Relaxed point defects in Tl2HfO3 (P21/m)

Each is one defect in a periodic cell, named by the atoms that it adds and removes. Nearby atoms may have rearranged, and its site needn't be the most stable one. Unless it was free, the lattice is the bulk crystal's, which may come from another functional.

One interstitial Zn atom (Hf8O24Tl16Zn, charge +2), loosely relaxed in r2SCAN+rVV10:
49
Lattice="7.3871 -6.5548 0.307 -7.3871 -6.5548 -0.307 -5.4704 0 -8.958" pbc="T T T"
Tl -7.18 -10.665 -8.995
Tl -7.21 -7.378 -8.983
Tl -7.236 -4.119 -9.007
Tl 0.229 -7.384 -8.715
O -4.501 -10.676 -7.182
O -4.513 -7.366 -7.184
O -9.354 -5.682 -7.207
O -4.353 -4.08 -7.087
O -4.348 -0.838 -7.087
O -1.978 -5.798 -6.902
O -1.872 -2.462 -6.869
O -1.991 -9.013 -6.837
Hf -10.008 -7.342 -6.256
Zn -5.034 -2.458 -6.342
Tl -6.095 -9.022 -6.098
Tl -5.99 -5.648 -6.065
Hf -2.94 -10.685 -5.939
Hf -2.953 -7.345 -5.939
Hf -2.626 -4.135 -5.948
Tl 1.39 -5.828 -5.758
Tl -0.131 -9.004 -5.476
O -3.676 -2.459 -4.856
O -3.663 -12.292 -4.822
O -3.769 -9.019 -4.826
O -3.678 -5.734 -4.825
O -1.62 -10.549 -4.239
O -1.641 -7.462 -4.235
O -1.659 -4.095 -4.143
O -1.655 -0.821 -4.142
Tl -6.784 -7.388 -3.22
Hf -2.6 -12.308 -3.018
Hf -2.616 -9.014 -3.036
Hf -2.605 -5.721 -3.022
Hf -2.621 -2.457 -3.027
Tl 0.591 -4.084 -2.891
Tl 0.728 -10.677 -2.747
Tl 0.677 -7.336 -2.732
O -3.416 -10.653 -2.133
O -3.416 -7.373 -2.126
O -3.425 -4.11 -2.104
O -0.946 -12.276 -1.856
O -0.967 -9.007 -1.84
O 3.973 -7.354 -1.792
O -0.968 -5.738 -1.845
O -0.981 -2.459 -1.846
Tl -5.503 -5.756 -0.293
Tl 2.196 -2.452 -0.185
Tl 1.896 -8.999 0.017
Tl 1.916 -5.697 0.018

One interstitial Zn atom (Hf8O24Tl16Zn), loosely relaxed in r2SCAN+rVV10:
49
Lattice="7.3871 -6.5548 0.307 -7.3871 -6.5548 -0.307 -5.4704 0 -8.958" pbc="T T T"
Tl -7.172 -10.688 -8.942
Tl -7.128 -7.327 -8.945
Tl -7.602 -4.048 -8.905
Tl 0.051 -7.431 -8.641
Zn -5.3 -2.474 -7.411
O -4.256 -4.1 -7.201
O -4.255 -0.829 -7.227
O -4.437 -10.673 -7.134
O -4.424 -7.386 -7.131
O -9.299 -5.7 -7.136
O -1.806 -2.458 -6.872
O -1.91 -5.768 -6.817
O -1.863 -9.015 -6.67
Hf -10.048 -7.397 -6.259
Tl -5.914 -5.592 -6.117
Tl -5.982 -9.026 -6.035
Hf -2.848 -10.693 -5.897
Hf -2.849 -7.34 -5.897
Hf -2.675 -4.066 -5.939
Tl 1.485 -5.888 -5.733
Tl 0.224 -8.999 -5.285
O -3.631 -2.447 -4.916
O -3.703 -12.312 -4.838
O -3.737 -9.018 -4.787
O -3.717 -5.72 -4.839
O -9.039 -7.348 -4.448
O -1.693 -10.653 -4.141
O -1.694 -7.374 -4.127
O -1.674 -4.125 -4.123
Tl -6.883 -7.378 -3.192
Hf -2.686 -2.45 -3.076
Hf -2.629 -12.309 -3.025
Hf -2.578 -9.014 -3.026
Hf -2.672 -5.723 -3.018
Tl 0.455 -4.089 -2.786
Tl 0.733 -10.675 -2.662
Tl 0.674 -7.31 -2.611
O -3.585 -4.085 -2.245
O -3.43 -10.64 -2.101
O -3.455 -7.404 -2.089
O 3.821 -7.368 -1.944
O -1.072 -2.44 -1.857
O -1.021 -12.318 -1.791
O -0.977 -9.014 -1.782
O -1.091 -5.689 -1.782
Tl 2.4 -2.469 -0.352
Tl -5.528 -5.741 -0.277
Tl 2.045 -9.012 0.047
Tl 2.064 -5.751 0.031

One interstitial Zn atom (Hf8O24Tl16Zn, charge +1, atomic moments summing to 0.6 μB), loosely relaxed in r2SCAN+rVV10:
49
Lattice="7.3871 -6.5548 0.307 -7.3871 -6.5548 -0.307 -5.4704 0 -8.958" pbc="T T T"
Tl -7.442 -4.108 -8.95
Tl -7.155 -10.679 -8.947
Tl -7.144 -7.359 -8.945
Tl 0.114 -7.389 -8.685
Zn -5.226 -2.459 -7.315
O -9.348 -5.712 -7.167
O -4.332 -0.795 -7.156
O -4.468 -10.673 -7.14
O -4.466 -7.377 -7.142
O -4.346 -4.122 -7.143
O -1.97 -5.76 -6.856
O -1.872 -2.461 -6.882
O -1.927 -9.015 -6.77
Hf -10.075 -7.397 -6.235
Tl -5.964 -5.636 -6.051
Tl -6.018 -9.025 -6.036
Hf -2.875 -10.693 -5.917
Hf -2.881 -7.339 -5.916
Hf -2.703 -4.072 -5.922
Tl 1.429 -5.846 -5.713
Tl 0.101 -8.992 -5.366
O -3.642 -2.452 -4.869
O -3.696 -12.298 -4.814
O -3.732 -9.018 -4.799
O -3.711 -5.734 -4.817
O -1.657 -10.627 -4.176
O -1.663 -7.394 -4.17
O -1.676 -4.121 -4.123
O -1.659 -0.796 -4.131
Tl -6.85 -7.387 -3.186
Hf -2.605 -12.301 -3.018
Hf -2.551 -9.013 -3.041
Hf -2.633 -5.727 -3.014
Hf -2.667 -2.45 -3.043
Tl 0.503 -4.085 -2.832
Tl 0.754 -10.687 -2.711
Tl 0.703 -7.317 -2.66
O -3.502 -4.101 -2.15
O -3.407 -10.625 -2.102
O -3.419 -7.409 -2.089
O -0.975 -12.287 -1.814
O -0.932 -9.015 -1.813
O 3.907 -7.354 -1.836
O -1.024 -5.723 -1.803
O -1.036 -2.453 -1.835
Tl 2.42 -2.462 -0.378
Tl -5.521 -5.755 -0.265
Tl 1.974 -5.709 0.04
Tl 1.939 -9.005 0.062

One interstitial Zn atom (Hf8O24Tl16Zn, charge +2), loosely relaxed in HSE06:
49
Lattice="7.3871 -6.5548 0.307 -7.3871 -6.5548 -0.307 -5.4704 0 -8.958" pbc="T T T"
Tl -7.185 -10.664 -9.022
Tl -7.22 -7.387 -9.009
O -4.499 -10.676 -7.174
O -4.505 -7.369 -7.178
O -9.373 -5.684 -7.198
O -4.355 -4.08 -7.078
O -4.351 -0.839 -7.079
O -1.995 -5.793 -6.894
O -1.885 -2.461 -6.858
O -1.993 -9.013 -6.816
Zn -5.039 -2.458 -6.32
Hf -10.021 -7.344 -6.249
Tl -6.086 -9.022 -6.11
Tl -5.984 -5.648 -6.076
Hf -2.951 -10.691 -5.923
Hf -2.959 -7.339 -5.924
Hf -2.638 -4.13 -5.942
Tl 1.392 -5.835 -5.769
Tl -0.167 -9.008 -5.479
O -3.663 -12.296 -4.814
O -3.77 -9.018 -4.823
O -3.674 -5.732 -4.819
O -3.669 -2.46 -4.846
O -1.626 -10.545 -4.242
O -1.645 -7.464 -4.238
O -1.659 -4.096 -4.148
O -1.656 -0.819 -4.147
Tl -6.79 -7.381 -3.236
Hf -2.592 -12.309 -3.024
Hf -2.609 -9.014 -3.041
Hf -2.596 -5.72 -3.027
Hf -2.607 -2.457 -3.035
Tl 0.588 -4.089 -2.907
Tl 0.722 -10.668 -2.741
Tl 0.671 -7.344 -2.731
O -3.404 -10.657 -2.142
O -3.405 -7.369 -2.136
O -3.405 -4.108 -2.111
O -0.942 -12.274 -1.865
O -0.962 -5.738 -1.854
O -0.971 -2.459 -1.854
O -0.971 -9.004 -1.841
O 3.993 -7.358 -1.798
Tl -5.496 -5.746 -0.266
Tl 2.194 -2.447 -0.159
Tl -1.76 -4.126 -0.077
Tl 1.9 -8.997 0.038
Tl 1.925 -5.699 0.038
Tl 5.709 -7.384 0.215

One interstitial Zn atom (Hf8O24Tl16Zn, charge +1, atomic moments summing to 0.6 μB), relaxed in HSE06:
49
Lattice="7.3871 -6.5548 0.307 -7.3871 -6.5548 -0.307 -5.4704 0 -8.958" pbc="T T T"
Tl -7.154 -10.677 -8.973
Tl -7.138 -7.366 -8.968
Tl -7.461 -4.106 -8.978
Tl -3.525 -9.003 -8.865
Tl 0.102 -7.395 -8.71
Zn -5.203 -2.456 -7.319
O -9.358 -5.709 -7.161
O -4.326 -0.781 -7.154
O -4.467 -10.672 -7.128
O -4.463 -7.382 -7.132
O -4.342 -4.13 -7.137
O -1.882 -2.461 -6.871
O -1.981 -5.759 -6.85
O -1.925 -9.014 -6.748
Hf -10.075 -7.395 -6.234
Tl -5.954 -5.638 -6.051
Tl -6.009 -9.026 -6.033
Hf -2.879 -10.696 -5.904
Hf -2.885 -7.337 -5.903
Hf -2.704 -4.071 -5.918
Tl 1.438 -5.849 -5.706
Tl 0.067 -8.992 -5.364
O -3.633 -2.451 -4.87
O -3.697 -12.301 -4.81
O -3.729 -9.019 -4.796
O -3.71 -5.732 -4.813
O -1.666 -10.632 -4.175
O -1.673 -7.39 -4.17
O -1.677 -4.123 -4.125
O -1.664 -0.793 -4.133
Tl -6.866 -7.38 -3.195
Hf -2.536 -9.015 -3.053
Hf -2.661 -2.452 -3.052
Hf -2.609 -12.299 -3.022
Hf -2.633 -5.731 -3.021
Tl 0.488 -4.092 -2.834
Tl 0.749 -10.68 -2.703
Tl 0.703 -7.324 -2.652
O -3.489 -4.101 -2.161
O -3.399 -10.62 -2.107
O -3.41 -7.416 -2.094
O -0.983 -12.289 -1.818
O -0.934 -9.012 -1.814
O 3.917 -7.359 -1.848
O -1.029 -5.724 -1.81
O -1.034 -2.452 -1.846
Tl 2.448 -2.461 -0.402
Tl -5.52 -5.742 -0.239
Tl 1.976 -5.711 0.067

One interstitial Zn atom (Hf8O24Tl16Zn), relaxed in HSE06:
49
Lattice="7.3871 -6.5548 0.307 -7.3871 -6.5548 -0.307 -5.4704 0 -8.958" pbc="T T T"
Tl -7.167 -10.691 -8.963
Tl -7.116 -7.332 -8.967
Tl -7.639 -4.048 -8.915
Tl 0.014 -7.438 -8.665
Zn -5.27 -2.476 -7.47
O -4.257 -4.115 -7.194
O -4.257 -0.815 -7.222
O -4.433 -10.671 -7.118
O -4.417 -7.388 -7.118
O -9.31 -5.7 -7.13
O -1.815 -2.458 -6.858
O -1.918 -5.763 -6.808
O -1.858 -9.013 -6.654
Hf -10.051 -7.398 -6.258
Tl -5.898 -5.6 -6.107
Tl -5.967 -9.023 -6.032
Hf -2.843 -10.693 -5.886
Hf -2.842 -7.337 -5.885
Hf -2.676 -4.064 -5.935
Tl 1.496 -5.885 -5.719
Tl 0.207 -8.99 -5.305
O -3.622 -2.446 -4.914
O -3.705 -12.313 -4.836
O -3.731 -9.019 -4.787
O -3.717 -5.719 -4.836
O -9.044 -7.342 -4.449
O -1.697 -10.66 -4.138
O -1.702 -7.367 -4.123
O -1.674 -4.127 -4.125
Tl -6.908 -7.374 -3.186
Hf -2.688 -2.452 -3.082
Hf -2.633 -12.306 -3.028
Hf -2.558 -9.015 -3.042
Hf -2.673 -5.726 -3.024
Tl 0.435 -4.096 -2.782
Tl 0.724 -10.67 -2.658
Tl 0.674 -7.324 -2.599
O -3.576 -4.087 -2.256
O -3.425 -10.631 -2.108
O -3.446 -7.413 -2.092
O 3.825 -7.371 -1.959
O -1.075 -2.443 -1.867
O -1.034 -12.321 -1.79
O -0.981 -9.016 -1.78
O -1.097 -5.691 -1.786
Tl 2.451 -2.467 -0.373
Tl -5.537 -5.723 -0.247
Tl 2.051 -9.006 0.068
Tl 2.068 -5.751 0.058
